Relaxed structures from a DFT study of a Si vacancy near the interface of pseudomorphic Si0.5Ge0.5 on Si(001)

They can include metastable forms and reference structures, such as a clean host or a free molecule. Learned potentials proposed many of the starting structures, and made any amorphous part.

A periodic cell (Ge60Si179, charge -2), relaxed in r2SCAN:
239
Lattice="12.174 0 0 0 12.174 0 0 0 33.1968" pbc="T T T"
Ge 7.91 0.591 0.713
Si 11.583 1.819 0.685
Si 3.041 3.011 0.732
Si 6.673 4.261 0.686
Ge 10.348 5.464 0.681
Ge 1.839 6.668 0.716
Si 5.476 7.949 0.694
Ge 9.124 9.153 0.72
Ge 0.63 10.302 0.716
Si 4.273 11.566 0.739
Ge 0.015 0.02 2.112
Si 3.657 1.206 2.12
Ge 7.252 2.453 2.127
Ge 10.999 3.627 2.121
Si 2.413 4.809 2.103
Ge 6.071 6.098 2.076
Ge 9.79 7.303 2.148
Si 1.231 8.481 2.136
Si 4.906 9.746 2.095
Si 8.485 10.952 2.144
Si 1.854 0.614 3.503
Si 5.446 1.794 3.536
Ge 9.129 3.041 3.543
Si 0.639 4.272 3.527
Ge 4.213 5.447 3.507
Ge 7.902 6.713 3.545
Si 11.644 7.857 3.539
Ge 3.077 9.121 3.501
Si 6.684 10.346 3.52
Ge 10.325 11.542 3.524
Ge 1.26 2.446 4.93
Si 0.023 6.05 4.934
Si 3.617 7.266 4.907
Si 7.28 8.542 4.909
Ge 10.995 9.676 4.918
Si 2.47 10.987 4.854
Si 6.084 12.164 4.898
Ge 9.735 1.205 4.997
Ge 4.877 3.62 4.978
Ge 8.505 4.868 5.001
Si 4.239 11.598 6.236
Si 7.858 0.596 6.325
Si 11.611 1.847 6.336
Ge 5.454 7.832 6.267
Ge 9.118 9.067 6.334
Ge 0.691 10.373 6.3
Si 3.059 3.039 6.401
Si 6.699 4.228 6.403
Ge 10.392 5.464 6.408
Ge 1.828 6.661 6.379
Ge 4.744 9.719 7.574
Si 0.116 0.056 7.651
Si 7.285 2.392 7.724
Ge 8.544 10.965 7.718
Ge 3.711 1.187 7.776
Si 10.993 3.59 7.766
Si 2.479 4.831 7.793
Ge 6.111 6.064 7.826
Si 9.693 7.272 7.814
Ge 1.13 8.524 7.824
Ge 6.58 10.224 8.988
Si 10.516 11.597 8.953
Ge 9.13 2.944 9.127
Si 1.84 0.614 9.155
Si 5.578 1.743 9.188
Ge 0.62 4.26 9.191
Si 4.284 5.387 9.203
Si 7.925 6.748 9.249
Ge 3.026 9.13 9.192
Ge 11.405 7.991 9.305
Ge 9.706 0.998 10.524
Ge 6.307 12.044 10.547
Si 1.25 2.408 10.579
Si 4.9 3.533 10.564
Ge 8.543 4.828 10.554
Si 12.161 6.104 10.601
Ge 3.701 7.242 10.604
Si 10.75 9.972 10.594
Si 2.416 10.996 10.553
Ge 7.433 8.673 10.683
Si 8.568 11.049 11.337
Ge 11.549 1.798 11.939
Ge 0.538 10.4 11.924
Ge 4.311 11.558 11.912
Si 3.068 3.007 11.958
Ge 6.78 3.95 12.009
Ge 10.32 5.597 12.027
Si 1.819 6.648 11.965
Si 5.581 7.825 11.962
Ge 9.523 7.696 13.093
Si 3.691 1.209 13.341
Si 2.441 4.835 13.345
Ge 1.167 8.501 13.328
Ge 4.912 9.674 13.339
Si 12.144 0.016 13.396
Ge 10.931 3.673 13.389
Ge 6.138 5.946 13.396
Si 7.48 2.024 13.502
Si 8.318 11.782 13.519
Ge 1.841 0.62 14.728
Si 0.625 4.279 14.735
Si 7.997 6.704 14.692
Ge 11.401 7.957 14.688
Ge 5.486 1.805 14.815
Si 9.122 3.055 14.822
Si 4.236 5.443 14.763
Ge 3.045 9.079 14.764
Ge 6.726 10.468 14.763
Si 10.315 11.671 14.779
Si 8.521 4.913 16.13
Ge 12.156 6.117 16.123
Ge 7.337 8.515 16.117
Si 10.902 9.807 16.123
Ge 1.238 2.483 16.177
Si 4.876 3.68 16.168
Si 3.658 7.253 16.16
Ge 2.435 10.95 16.189
Ge 9.784 1.281 16.259
Si 6.024 12.171 16.266
Si 6.709 4.295 17.512
Si 10.333 5.471 17.531
Si 1.831 6.706 17.533
Si 5.468 7.921 17.512
Si 9.146 9.158 17.541
Si 0.547 10.365 17.525
Si 7.886 0.616 17.571
Si 11.612 1.87 17.631
Si 3.086 3.07 17.563
Si 4.24 11.571 17.622
Si 0.008 0.005 18.933
Si 3.644 1.242 18.943
Si 7.297 2.465 18.901
Si 10.96 3.692 18.943
Si 2.439 4.892 18.913
Si 6.092 6.108 18.889
Si 9.749 7.315 18.887
Si 1.202 8.537 18.883
Si 4.861 9.721 18.92
Si 8.513 10.963 18.918
Si 1.824 0.62 20.297
Si 5.483 1.849 20.281
Si 9.124 3.058 20.275
Si 0.618 4.288 20.288
Si 4.27 5.498 20.266
Si 7.919 6.713 20.254
Si 11.567 7.915 20.263
Si 3.025 9.135 20.267
Si 6.691 10.344 20.276
Si 10.341 11.577 20.278
Si 6.087 0.007 21.629
Si 9.733 1.229 21.637
Si 1.209 2.45 21.644
Si 4.87 3.672 21.637
Si 8.519 4.888 21.629
Si 0.006 6.107 21.646
Si 3.647 7.314 21.633
Si 7.308 8.524 21.636
Si 10.957 9.744 21.628
Si 2.439 10.961 21.641
Si 7.911 0.612 22.996
Si 11.558 1.838 23.001
Si 3.043 3.055 22.996
Si 6.698 4.275 22.996
Si 10.347 5.488 22.994
Si 1.83 6.707 23.005
Si 5.477 7.92 22.992
Si 9.134 9.134 22.995
Si 0.607 10.354 22.994
Si 4.265 11.572 22.997
Si 12.171 0.007 24.356
Si 3.653 1.226 24.354
Si 7.305 2.442 24.354
Si 10.952 3.663 24.361
Si 2.434 4.876 24.362
Si 6.085 6.096 24.36
Si 9.741 7.31 24.36
Si 1.219 8.532 24.362
Si 4.874 9.745 24.356
Si 8.524 10.96 24.357
Si 1.826 0.616 25.715
Si 5.48 1.831 25.715
Si 9.129 3.045 25.72
Si 0.607 4.268 25.721
Si 4.261 5.481 25.721
Si 7.914 6.699 25.72
Si 11.566 7.918 25.722
Si 3.047 9.138 25.718
Si 6.699 10.349 25.718
Si 10.348 11.568 25.72
Si 6.088 0.003 27.075
Si 9.74 1.219 27.083
Si 1.218 2.441 27.08
Si 4.872 3.652 27.08
Si 8.521 4.869 27.082
Si 0.001 6.092 27.085
Si 3.651 7.308 27.077
Si 7.306 8.523 27.082
Si 10.956 9.743 27.083
Si 2.438 10.964 27.075
Si 7.91 0.607 28.441
Si 11.57 1.826 28.442
Si 3.046 3.045 28.441
Si 6.696 4.256 28.444
Si 10.348 5.476 28.443
Si 1.829 6.701 28.444
Si 5.478 7.908 28.436
Si 9.129 9.132 28.446
Si 0.614 10.353 28.436
Si 4.263 11.568 28.437
Si 0.011 0 29.803
Si 3.652 1.216 29.803
Si 7.299 2.427 29.808
Si 10.959 3.649 29.806
Si 2.441 4.873 29.801
Si 6.083 6.081 29.801
Si 9.734 7.301 29.801
Si 1.222 8.532 29.802
Si 4.873 9.736 29.791
Si 8.521 10.96 29.808
Si 1.837 0.598 31.175
Si 5.468 1.823 31.173
Si 9.129 3.034 31.162
Si 0.621 4.251 31.16
Si 4.263 5.475 31.173
Si 7.905 6.69 31.163
Si 11.564 7.915 31.151
Si 3.055 9.133 31.162
Si 6.689 10.344 31.161
Si 10.357 11.57 31.159
Si 9.762 1.219 32.527
Si 1.232 2.427 32.534
Si 4.848 3.643 32.544
Si 8.488 4.85 32.514
Si 0.008 6.086 32.492
Si 3.676 7.315 32.523
Si 7.289 8.515 32.52
Si 10.959 9.74 32.508
Si 2.475 10.953 32.539
Si 6.061 12.16 32.525

A periodic cell (Ge60Si179, charge -4), relaxed in r2SCAN:
239
Lattice="12.174 0 0 0 12.174 0 0 0 33.1968" pbc="T T T"
Ge 7.907 0.601 0.715
Si 11.585 1.824 0.697
Si 6.668 4.272 0.694
Ge 10.338 5.478 0.688
Ge 1.829 6.676 0.737
Si 5.465 7.969 0.708
Ge 9.115 9.168 0.723
Ge 0.625 10.315 0.724
Si 4.267 11.578 0.748
Si 3.043 3.031 0.754
Ge 0.021 0.026 2.135
Si 3.652 1.216 2.134
Ge 7.247 2.46 2.133
Ge 10.989 3.636 2.122
Si 2.415 4.829 2.139
Ge 6.071 6.115 2.081
Si 4.895 9.767 2.116
Ge 9.782 7.323 2.156
Si 1.223 8.499 2.152
Si 8.48 10.966 2.151
Si 1.863 0.623 3.534
Si 5.442 1.802 3.544
Si 0.621 4.272 3.538
Ge 4.228 5.491 3.537
Si 11.631 7.885 3.55
Ge 3.059 9.151 3.527
Si 6.681 10.371 3.535
Ge 10.316 11.561 3.536
Ge 9.123 3.051 3.55
Ge 7.896 6.738 3.556
Si 6.082 0.008 4.923
Si 0.019 6.069 4.921
Si 3.652 7.325 4.944
Si 7.284 8.573 4.926
Ge 10.985 9.704 4.941
Si 2.468 11.004 4.914
Ge 9.719 1.217 5.017
Ge 1.221 2.444 4.952
Ge 4.867 3.631 4.974
Ge 8.497 4.884 4.996
Ge 1.842 6.671 6.347
Ge 5.478 7.94 6.341
Ge 0.653 10.425 6.347
Si 4.26 11.604 6.289
Si 7.847 0.625 6.36
Si 11.582 1.828 6.386
Si 3.029 3.065 6.381
Si 6.693 4.228 6.39
Ge 10.393 5.473 6.391
Ge 9.109 9.104 6.364
Ge 3.656 1.224 7.746
Si 0.014 0.047 7.784
Si 7.263 2.423 7.755
Si 10.967 3.605 7.768
Si 2.464 4.853 7.777
Ge 6.089 6.07 7.785
Si 9.712 7.283 7.792
Ge 1.2 8.538 7.771
Ge 4.888 9.835 7.76
Ge 8.55 11.004 7.77
Si 10.394 11.631 9.149
Si 1.822 0.628 9.16
Si 5.48 1.811 9.157
Ge 9.148 2.905 9.153
Ge 0.619 4.238 9.176
Si 4.258 5.435 9.182
Si 7.922 6.706 9.177
Ge 11.511 7.931 9.219
Ge 3.047 9.173 9.197
Ge 6.694 10.525 9.26
Si 4.853 3.601 10.534
Ge 8.506 4.819 10.523
Si 10.893 9.82 10.55
Si 1.24 2.406 10.586
Si 0.02 6.087 10.576
Ge 3.675 7.269 10.589
Ge 7.321 8.571 10.58
Si 2.428 11.023 10.553
Ge 9.451 0.998 10.735
Ge 6.386 0.297 10.796
Ge 11.505 1.786 11.891
Ge 0.583 10.404 11.93
Ge 4.314 11.629 11.884
Si 3.056 3.02 11.95
Ge 6.746 3.952 11.98
Ge 10.332 5.546 11.951
Si 1.824 6.641 11.963
Si 5.53 7.835 11.973
Si 9.059 9.455 11.984
Si 7.413 1.859 13.247
Si 3.659 1.218 13.346
Si 2.43 4.829 13.345
Ge 9.647 7.483 13.32
Ge 1.223 8.507 13.319
Ge 4.926 9.731 13.312
Si 8.486 11.475 13.284
Si 12.14 0.023 13.378
Ge 10.917 3.642 13.377
Ge 6.107 5.944 13.361
Ge 1.826 0.615 14.721
Ge 5.517 1.79 14.742
Si 9.032 2.949 14.677
Si 0.612 4.259 14.723
Si 7.913 6.66 14.747
Ge 6.792 10.453 14.701
Si 10.335 11.583 14.74
Si 4.231 5.426 14.758
Ge 11.533 7.964 14.77
Ge 3.089 9.083 14.759
Si 4.881 3.642 16.136
Si 8.512 4.808 16.074
Ge 0 6.066 16.149
Ge 7.317 8.517 16.126
Ge 9.751 1.23 16.168
Ge 1.22 2.463 16.169
Si 3.667 7.239 16.153
Si 10.935 9.797 16.157
Ge 2.44 10.946 16.178
Si 6.055 12.154 16.201
Si 7.888 0.593 17.539
Si 3.088 3.047 17.538
Si 6.702 4.263 17.492
Si 10.307 5.426 17.5
Si 1.848 6.688 17.538
Si 5.465 7.899 17.522
Si 9.15 9.132 17.534
Si 0.576 10.351 17.545
Si 11.57 1.836 17.578
Si 4.272 11.554 17.578
Si 0 0 18.916
Si 3.657 1.217 18.912
Si 7.299 2.437 18.881
Si 10.949 3.654 18.916
Si 2.448 4.862 18.902
Si 6.096 6.077 18.879
Si 9.74 7.278 18.868
Si 1.213 8.515 18.89
Si 4.862 9.712 18.908
Si 8.515 10.947 18.9
Si 7.917 6.69 20.248
Si 11.563 7.888 20.247
Si 1.829 0.608 20.272
Si 5.485 1.83 20.265
Si 9.119 3.037 20.264
Si 0.613 4.262 20.263
Si 4.274 5.475 20.259
Si 3.034 9.121 20.266
Si 6.695 10.33 20.264
Si 10.341 11.559 20.267
Si 9.731 1.212 21.629
Si 1.213 2.433 21.629
Si 4.871 3.651 21.63
Si 8.519 4.867 21.623
Si 0.003 6.081 21.63
Si 3.653 7.296 21.625
Si 7.307 8.508 21.626
Si 10.955 9.722 21.613
Si 2.435 10.951 21.629
Si 6.088 12.167 21.619
Si 7.909 0.601 22.991
Si 11.56 1.824 22.989
Si 3.042 3.043 22.988
Si 6.696 4.261 22.991
Si 10.347 5.473 22.988
Si 1.828 6.691 22.991
Si 5.479 7.907 22.988
Si 9.133 9.12 22.987
Si 0.604 10.34 22.983
Si 4.263 11.563 22.987
Si 3.651 1.215 24.349
Si 4.871 9.735 24.349
Si 12.169 12.167 24.348
Si 7.302 2.43 24.351
Si 10.953 3.648 24.355
Si 2.433 4.865 24.354
Si 6.085 6.083 24.356
Si 9.739 7.297 24.354
Si 1.217 8.518 24.351
Si 8.522 10.947 24.351
Si 1.823 0.608 25.71
Si 5.476 1.824 25.714
Si 9.128 3.038 25.718
Si 0.606 4.261 25.718
Si 4.259 5.474 25.717
Si 7.913 6.691 25.719
Si 11.565 7.912 25.718
Si 3.043 9.13 25.712
Si 6.696 10.342 25.715
Si 10.345 11.562 25.717
Si 9.737 1.213 27.082
Si 1.216 2.434 27.077
Si 4.868 3.647 27.08
Si 8.519 4.863 27.082
Si 12.172 6.086 27.082
Si 3.648 7.302 27.075
Si 7.302 8.517 27.081
Si 10.954 9.737 27.082
Si 2.434 10.958 27.073
Si 6.085 12.17 27.076
Si 7.908 0.607 28.441
Si 11.566 1.826 28.442
Si 3.042 3.044 28.443
Si 6.693 4.255 28.446
Si 10.345 5.475 28.444
Si 1.825 6.7 28.444
Si 5.473 7.907 28.438
Si 9.126 9.131 28.445
Si 0.611 10.354 28.439
Si 4.258 11.566 28.438
Si 0.009 0.005 29.808
Si 3.648 1.217 29.806
Si 7.296 2.426 29.812
Si 10.956 3.65 29.809
Si 2.436 4.874 29.807
Si 6.077 6.081 29.805
Si 9.729 7.301 29.805
Si 1.218 8.532 29.805
Si 4.866 9.735 29.795
Si 8.518 10.96 29.809
Si 1.835 0.609 31.185
Si 5.465 1.829 31.179
Si 9.127 3.039 31.169
Si 0.616 4.256 31.169
Si 4.257 5.481 31.183
Si 7.897 6.697 31.169
Si 11.56 7.92 31.157
Si 3.048 9.137 31.17
Si 6.683 10.351 31.163
Si 10.354 11.575 31.162
Si 9.765 1.223 32.533
Si 8.481 4.857 32.519
Si 0.003 6.092 32.501
Si 3.667 7.321 32.537
Si 7.278 8.525 32.525
Si 10.955 9.748 32.512
Si 2.472 10.961 32.545
Si 6.056 12.166 32.53
Si 1.234 2.439 32.55
Si 4.844 3.649 32.553

A periodic cell (Ge60Si179, charge -3, net moment 1 μB), relaxed in r2SCAN:
239
Lattice="12.174 0 0 0 12.174 0 0 0 33.1968" pbc="T T T"
Ge 7.908 0.602 0.715
Si 11.586 1.824 0.698
Si 6.67 4.273 0.695
Ge 10.34 5.478 0.688
Ge 1.83 6.677 0.737
Si 5.467 7.968 0.708
Ge 9.117 9.167 0.724
Ge 0.626 10.316 0.724
Si 4.268 11.578 0.747
Si 3.043 3.032 0.755
Ge 0.021 0.026 2.135
Si 3.653 1.216 2.133
Ge 7.248 2.461 2.134
Ge 10.99 3.636 2.122
Si 2.416 4.83 2.139
Ge 6.072 6.116 2.081
Si 4.896 9.766 2.116
Ge 9.783 7.323 2.157
Si 1.224 8.499 2.15
Si 8.48 10.966 2.15
Si 1.863 0.622 3.533
Si 5.442 1.802 3.543
Si 0.621 4.272 3.538
Ge 4.228 5.491 3.538
Si 11.632 7.885 3.55
Ge 3.06 9.15 3.526
Si 6.681 10.371 3.535
Ge 10.316 11.561 3.536
Ge 9.124 3.05 3.55
Ge 7.896 6.738 3.556
Si 6.081 0.008 4.923
Si 0.019 6.069 4.923
Si 3.651 7.326 4.945
Si 7.283 8.572 4.927
Ge 10.984 9.704 4.94
Si 2.467 11.003 4.913
Ge 9.719 1.217 5.017
Ge 1.221 2.443 4.952
Ge 4.866 3.631 4.974
Ge 8.496 4.883 4.995
Ge 1.841 6.671 6.348
Ge 5.476 7.94 6.342
Ge 0.652 10.424 6.347
Si 4.259 11.602 6.289
Si 7.846 0.624 6.359
Si 11.582 1.827 6.385
Si 3.029 3.064 6.381
Si 6.692 4.228 6.39
Ge 10.392 5.472 6.39
Ge 9.108 9.104 6.364
Ge 3.655 1.223 7.746
Si 0.013 0.046 7.782
Si 7.262 2.423 7.754
Si 10.967 3.604 7.766
Si 2.463 4.852 7.778
Ge 6.087 6.07 7.785
Si 9.711 7.282 7.791
Ge 1.198 8.538 7.771
Ge 4.886 9.836 7.761
Ge 8.549 11.003 7.769
Si 10.392 11.632 9.148
Si 1.821 0.627 9.159
Si 5.479 1.81 9.156
Ge 9.147 2.906 9.151
Ge 0.617 4.237 9.175
Si 4.257 5.434 9.182
Si 7.92 6.706 9.175
Ge 11.509 7.931 9.219
Ge 3.045 9.172 9.197
Ge 6.694 10.524 9.261
Si 4.852 3.6 10.534
Ge 8.505 4.819 10.522
Si 1.238 2.404 10.585
Si 0.018 6.086 10.575
Ge 3.673 7.268 10.589
Ge 7.319 8.57 10.58
Si 10.89 9.821 10.551
Si 2.426 11.021 10.553
Ge 9.448 1.001 10.731
Ge 6.382 0.297 10.797
Ge 11.502 1.785 11.89
Ge 0.581 10.403 11.93
Ge 4.311 11.626 11.884
Si 3.054 3.018 11.95
Ge 6.747 3.947 11.979
Ge 10.33 5.546 11.95
Si 1.822 6.639 11.963
Si 5.528 7.832 11.972
Si 9.054 9.457 11.984
Si 7.416 1.849 13.241
Si 3.655 1.216 13.346
Si 2.429 4.827 13.344
Ge 9.645 7.484 13.32
Ge 1.221 8.506 13.319
Ge 4.926 9.729 13.311
Si 8.481 11.472 13.294
Si 12.137 0.023 13.377
Ge 10.916 3.643 13.376
Ge 6.106 5.941 13.361
Ge 1.823 0.614 14.721
Ge 5.517 1.784 14.739
Si 9.031 2.946 14.675
Si 0.611 4.258 14.723
Si 7.911 6.659 14.747
Ge 6.787 10.448 14.706
Si 10.335 11.583 14.743
Si 4.23 5.424 14.758
Ge 11.531 7.963 14.77
Ge 3.088 9.081 14.758
Si 4.884 3.639 16.133
Si 8.51 4.807 16.073
Ge 0 6.065 16.148
Ge 7.317 8.514 16.128
Ge 9.752 1.231 16.17
Ge 1.219 2.463 16.169
Si 3.666 7.238 16.153
Si 10.934 9.796 16.158
Ge 2.44 10.945 16.177
Si 6.053 12.153 16.203
Si 7.888 0.593 17.54
Si 3.089 3.046 17.536
Si 6.701 4.262 17.492
Si 10.306 5.425 17.499
Si 1.847 6.688 17.538
Si 5.464 7.899 17.522
Si 9.149 9.131 17.536
Si 0.576 10.35 17.544
Si 11.57 1.836 17.579
Si 4.27 11.553 17.58
Si 0.001 0 18.917
Si 3.656 1.217 18.913
Si 7.299 2.437 18.882
Si 10.948 3.655 18.916
Si 2.45 4.862 18.901
Si 6.096 6.077 18.88
Si 9.741 7.277 18.868
Si 1.212 8.515 18.89
Si 4.862 9.713 18.909
Si 8.515 10.947 18.901
Si 7.917 6.69 20.248
Si 11.563 7.888 20.247
Si 1.828 0.609 20.273
Si 5.484 1.831 20.265
Si 9.119 3.038 20.264
Si 0.614 4.262 20.262
Si 4.274 5.475 20.26
Si 3.033 9.121 20.267
Si 6.694 10.33 20.265
Si 10.341 11.56 20.266
Si 9.732 1.212 21.628
Si 1.213 2.434 21.629
Si 4.872 3.652 21.63
Si 8.519 4.868 21.623
Si 0.005 6.082 21.629
Si 3.653 7.297 21.626
Si 7.308 8.509 21.625
Si 10.954 9.723 21.613
Si 2.436 10.952 21.629
Si 6.088 12.168 21.62
Si 7.91 0.601 22.991
Si 11.56 1.824 22.989
Si 3.042 3.044 22.988
Si 6.697 4.261 22.992
Si 10.348 5.473 22.987
Si 1.829 6.692 22.992
Si 5.48 7.908 22.988
Si 9.133 9.121 22.987
Si 0.604 10.34 22.983
Si 4.263 11.563 22.987
Si 3.652 1.216 24.349
Si 4.872 9.736 24.349
Si 12.169 12.169 24.348
Si 7.304 2.431 24.352
Si 10.954 3.65 24.355
Si 2.434 4.866 24.355
Si 6.086 6.085 24.356
Si 9.741 7.298 24.354
Si 1.217 8.52 24.351
Si 8.523 10.949 24.351
Si 1.824 0.609 25.71
Si 5.477 1.825 25.714
Si 9.129 3.039 25.718
Si 0.607 4.262 25.718
Si 4.26 5.475 25.718
Si 7.915 6.692 25.719
Si 11.566 7.913 25.718
Si 3.044 9.131 25.712
Si 6.696 10.343 25.715
Si 10.346 11.563 25.717
Si 9.739 1.215 27.082
Si 1.217 2.436 27.078
Si 4.87 3.648 27.08
Si 8.521 4.864 27.083
Si -0.001 6.088 27.083
Si 3.649 7.304 27.075
Si 7.304 8.518 27.08
Si 10.956 9.739 27.082
Si 2.435 10.959 27.073
Si 6.086 12.171 27.075
Si 7.908 0.608 28.442
Si 11.568 1.827 28.443
Si 3.043 3.045 28.442
Si 6.694 4.256 28.447
Si 10.347 5.477 28.445
Si 1.826 6.701 28.445
Si 5.474 7.908 28.437
Si 9.127 9.132 28.446
Si 0.612 10.355 28.439
Si 4.259 11.567 28.438
Si 0.011 0.006 29.808
Si 3.65 1.218 29.806
Si 7.298 2.428 29.813
Si 10.958 3.651 29.81
Si 2.438 4.875 29.807
Si 6.079 6.083 29.805
Si 9.731 7.302 29.806
Si 1.219 8.533 29.805
Si 4.868 9.736 29.794
Si 8.519 10.961 29.809
Si 1.836 0.61 31.184
Si 5.465 1.83 31.179
Si 9.129 3.039 31.17
Si 0.618 4.256 31.169
Si 4.259 5.482 31.182
Si 7.899 6.698 31.168
Si 11.561 7.921 31.157
Si 3.049 9.137 31.169
Si 6.685 10.351 31.163
Si 10.355 11.575 31.161
Si 9.765 1.224 32.534
Si 8.483 4.858 32.519
Si 0.004 6.093 32.502
Si 3.668 7.322 32.537
Si 7.28 8.525 32.526
Si 10.956 9.749 32.513
Si 2.473 10.961 32.545
Si 6.057 12.167 32.53
Si 1.235 2.44 32.55
Si 4.846 3.651 32.553
